Relaxed surfaces of Zr2Ir3Pt3 (Pmmm)

Miller indices refer to the conventional cell with roughly a = 4.0 Å, b = 4.0 Å, c = 8.0 Å. A slab's termination, or an adsorbate's site, needn't be the most stable one. Unless it was free, the lattice is the bulk crystal's, which may come from another functional.

A (112) slab (15 Ir, 15 Pt and 10 Zr atoms), relaxed in r2SCAN:
40
Lattice="5.6337 0 0 -0.1326 9.7572 0 0 0 24.2279" pbc="T T F"
Pt 1.513 0.79 7.546
Pt 2.873 3.229 7.531
Zr 0.025 3.258 7.535
Zr 2.782 8.122 7.514
Ir 4.285 0.824 7.589
Ir 1.393 5.74 7.6
Pt 4.25 5.712 7.572
Ir 0.014 8.091 7.619
Zr 2.894 1.628 9.749
Pt 0.073 1.631 9.839
Pt 1.449 4.079 9.847
Ir 4.276 4.064 9.835
Zr -0.004 6.489 9.792
Ir 2.813 6.518 9.822
Ir 1.396 8.909 9.811
Pt 4.196 8.92 9.822
Zr 0.133 0.002 12.114
Pt 2.949 0.002 12.114
Ir 1.508 2.454 12.123
Pt 4.323 2.461 12.137
Ir 0.066 4.881 12.114
Zr 2.883 4.881 12.114
Pt 1.443 7.301 12.091
Ir 4.259 7.308 12.105
Pt 1.571 0.842 14.406
Ir 4.37 0.852 14.416
Ir 2.953 3.243 14.406
Zr 0.136 3.273 14.436
Ir 1.49 5.697 14.393
Pt 4.317 5.682 14.381
Pt 0.059 8.13 14.388
Zr 2.873 8.133 14.479
Ir 0.119 1.67 16.609
Ir 4.373 4.021 16.628
Ir 1.481 8.938 16.639
Zr 2.984 1.639 16.714
Pt 1.516 4.049 16.656
Zr 0.107 6.503 16.692
Pt 2.893 6.532 16.696
Pt 4.254 8.972 16.681

A (001) slab (6 Ir, 6 Pt and 4 Zr atoms), relaxed in r2SCAN with the first 8 atoms held:
16
Lattice="3.9365 0 0 0 4.0303 0 0 0 28.9297" pbc="T T F"
Pt 0 2.015 11.445
Ir 1.968 0 11.457
Zr 0 0 13.462
Pt 1.968 2.015 13.462
Ir 1.968 0 15.468
Pt 0 2.015 15.48
Zr 0 0 17.446
Ir 1.968 2.015 17.446
Ir 1.968 0 7.621
Pt 0 2.015 7.593
Zr 0 0 9.431
Ir 1.968 2.015 9.497
Pt 0 2.015 19.407
Ir 1.968 0 19.468
Zr 0 0 21.423
Pt 1.968 2.015 21.362

A (111) slab (24 Ir, 24 Pt and 16 Zr atoms), relaxed in r2SCAN:
64
Lattice="5.6337 0 0 -0.1326 16.9011 0 0 0 25.6204" pbc="T T F"
Zr 0.004 3.645 7.631
Pt 2.88 3.645 7.622
Pt 1.508 1.363 8.235
Ir 4.292 1.414 8.268
Ir 1.456 9.745 8.306
Pt 4.247 9.767 8.252
Zr 0.015 7.525 8.852
Ir 2.861 7.467 8.937
Zr 2.771 15.962 8.85
Ir -0.003 15.969 8.959
Pt 1.455 5.204 9.423
Ir 4.282 5.221 9.405
Ir 1.39 13.725 9.539
Pt 4.237 13.689 9.516
Zr 0.019 11.292 10.046
Zr 2.901 2.811 10.145
Pt 2.827 11.351 10.088
Pt 0.082 2.863 10.2
Pt 1.447 8.893 10.832
Ir 4.278 8.892 10.811
Ir 1.523 0.452 10.853
Pt 4.324 0.462 10.866
Ir 0.062 6.546 11.457
Zr 2.872 6.536 11.487
Zr -0.017 15.009 11.477
Ir 2.8 15.046 11.481
Ir 4.26 12.677 12.131
Ir 1.494 4.222 12.19
Pt 4.335 4.236 12.206
Pt 1.45 12.695 12.151
Zr 2.885 10.358 12.745
Pt 0.068 10.334 12.764
Zr 0.13 1.851 12.876
Pt 2.948 1.875 12.856
Ir 1.522 7.987 13.43
Pt 4.314 7.973 13.414
Pt 1.433 16.415 13.469
Ir 4.257 16.433 13.489
Zr 0.144 5.673 14.133
Ir 0.083 14.064 14.14
Zr 2.9 14.101 14.144
Ir 2.954 5.663 14.163
Pt 1.569 3.316 14.788
Ir 4.371 3.317 14.81
Pt 4.325 11.747 14.755
Ir 1.492 11.757 14.768
Pt 2.934 9.346 15.42
Pt 0.189 0.858 15.532
Zr 0.115 9.398 15.476
Zr 2.997 0.917 15.574
Ir 1.493 15.385 16.082
Pt 4.279 15.421 16.104
Pt 1.561 7.005 16.197
Ir 4.367 6.988 16.215
Ir 0.155 4.742 16.683
Ir 2.886 13.141 16.661
Zr 3.001 4.684 16.768
Zr 0.112 13.148 16.77
Ir 1.56 2.464 17.315
Pt 4.402 2.442 17.368
Pt 1.508 10.846 17.385
Ir 4.358 10.795 17.352
Pt 0.136 8.564 17.998
Zr 3.012 8.564 17.989
